Relaxed structures from a DFT study of S on Si's site in SiC (P63mc); 4H polytype, on the Si site with 4 C at 1.88 to 1.89 Å

They can include metastable forms, forms that only their symmetry keeps from distorting, and reference structures, such as a clean host or a free molecule. Many lattices were held, and may come from another functional. Learned potentials proposed many of the starting structures, and made any amorphous part.

A supercell with the defect (80 C, 1 S and 79 Si atoms), relaxed in r2SCAN:
160
Lattice="-6.1558 10.6622 0 7.6948 -2.6655 -10.0772 -12.3116 -5.3311 0" pbc="T T T"
Si -4.617 -7.993 -10.074
Si -6.154 -5.331 -10.073
Si -3.071 -5.337 -10.065
Si -4.615 -2.669 -10.071
Si -1.542 -2.668 -10.072
Si 1.538 -2.664 -10.075
Si -6.156 -0.004 -10.074
Si -4.63 2.668 -10.064
Si -3.082 5.339 -10.066
C -6.149 -5.332 -8.176
C -3.051 -5.35 -8.164
C -7.697 -2.666 -8.191
C -4.611 -2.676 -8.176
C -1.546 -2.673 -8.174
C 1.541 -2.664 -8.187
C 4.618 -2.663 -8.187
C -9.232 -0.003 -8.192
C -6.151 -0.008 -8.19
C -3.076 0 -8.19
C -0.006 -0.002 -8.193
C 3.076 0.001 -8.19
C -7.695 2.635 -8.223
C -10.77 2.673 -8.177
C -4.619 2.666 -8.18
C -1.539 2.668 -8.192
C 1.534 2.666 -8.196
C -6.132 5.344 -8.22
C -3.07 5.334 -8.185
C 0.006 5.333 -8.194
Si -4.596 -6.209 -7.564
Si -6.162 -3.552 -7.555
Si -3.077 -3.583 -7.564
Si 0.003 -3.566 -7.562
Si -7.692 -0.888 -7.559
Si -4.616 -0.893 -7.556
Si -1.544 -0.894 -7.559
Si 1.536 -0.89 -7.561
Si 4.613 -0.887 -7.557
Si -9.222 1.779 -7.563
Si -3.079 1.778 -7.556
Si -0.004 1.776 -7.562
Si 3.073 1.778 -7.562
Si -1.532 4.447 -7.558
Si 1.543 4.443 -7.562
Si -3.076 7.107 -7.555
Si 0.004 7.113 -7.561
Si -6.157 1.775 -7.545
Si -7.616 4.395 -7.55
Si -4.615 4.444 -7.545
C -7.364 4.25 -5.804
C -7.716 -6.214 -5.661
C -9.245 -3.555 -5.665
C -6.18 -3.543 -5.657
C -10.761 -0.887 -5.665
C -7.694 -0.89 -5.663
C -4.611 -0.9 -5.662
C -1.551 -0.918 -5.664
C 1.528 -0.895 -5.666
C -6.116 1.71 -5.657
C -12.294 1.801 -5.664
C -9.216 1.783 -5.667
C -3.061 1.768 -5.663
C -0.002 1.767 -5.666
C -4.529 4.444 -5.655
C -1.5 4.448 -5.663
C -6.15 7.087 -5.667
C -3.066 7.11 -5.66
C -3.146 -3.55 -5.618
C -10.824 4.494 -5.62
Si -7.633 2.652 -5.074
Si -6.108 5.282 -5.075
Si -6.219 -5.301 -5.014
Si -7.717 -2.657 -5.036
Si -1.517 -2.691 -5.03
Si -4.667 -2.641 -5.014
Si -12.288 0.008 -5.039
Si -9.225 0.004 -5.041
Si -6.143 -0.022 -5.035
Si -3.078 -0.007 -5.038
Si -0.008 -0.012 -5.041
Si 3.057 0 -5.039
Si -13.848 2.672 -5.037
Si -10.743 2.659 -5.029
Si -4.604 2.659 -5.049
Si -1.53 2.667 -5.04
Si 1.534 2.665 -5.041
Si -3.034 5.331 -5.035
Si -4.615 7.987 -5.043
S -9.437 5.443 -4.948
C -9.247 -5.333 -3.151
C -10.778 -2.666 -3.151
C -9.235 0.003 -3.15
C -0.007 -0.004 -3.152
C -13.848 2.666 -3.151
C -7.692 2.667 -3.165
C -4.613 2.664 -3.153
C -6.154 5.324 -3.167
C -7.699 7.993 -3.152
C -4.619 7.992 -3.155
C -7.706 -2.662 -3.146
C -4.636 -2.652 -3.137
C -12.306 0.004 -3.148
C -6.16 -0.001 -3.146
C -3.079 -0.002 -3.15
C -10.774 2.671 -3.15
C -1.537 2.666 -3.149
C -12.339 5.339 -3.137
C -3.067 5.332 -3.145
C -9.311 5.372 -3.144
Si -10.781 -4.443 -2.518
Si -7.719 -4.438 -2.509
Si -12.311 -1.777 -2.515
Si -9.242 -1.774 -2.516
Si -6.17 -1.764 -2.509
Si -3.085 -1.774 -2.516
Si -13.846 0.888 -2.514
Si -10.77 0.887 -2.514
Si -7.696 0.892 -2.522
Si -4.619 0.889 -2.52
Si -1.541 0.888 -2.518
Si -15.392 3.548 -2.524
Si -9.229 3.536 -2.538
Si -12.32 3.559 -2.513
Si -6.155 3.552 -2.53
Si -3.076 3.553 -2.52
Si -7.676 6.221 -2.541
Si -4.615 6.213 -2.527
Si -10.833 6.252 -2.486
Si -6.152 8.884 -2.519
C -10.775 -4.445 -0.625
C -12.306 -1.78 -0.617
C -9.236 -1.776 -0.622
C -6.154 -1.771 -0.627
C -13.846 0.885 -0.619
C -10.772 0.891 -0.62
C -7.699 0.889 -0.621
C -4.617 0.889 -0.624
C -1.539 0.889 -0.621
C -15.388 3.542 -0.637
C -12.313 3.557 -0.622
C -9.235 3.567 -0.643
C -6.156 3.551 -0.63
C -3.075 3.552 -0.621
C -13.858 6.221 -0.623
C -10.788 6.228 -0.608
C -7.706 6.214 -0.646
C -4.619 6.216 -0.629
C -9.235 8.886 -0.624
C -6.155 8.885 -0.623
Si -7.689 -2.659 -0.003
Si -3.079 0.002 0.001
Si -10.775 2.67 -0.003
Si -7.695 2.668 -0.007
Si -4.617 2.665 -0.002
Si -15.393 5.316 -0.008
Si -9.243 5.337 -0.002
Si -6.159 5.327 -0.01
Si -3.079 5.33 -0.002
Si -7.697 7.998 -0.006
Si -4.615 7.992 -0.003
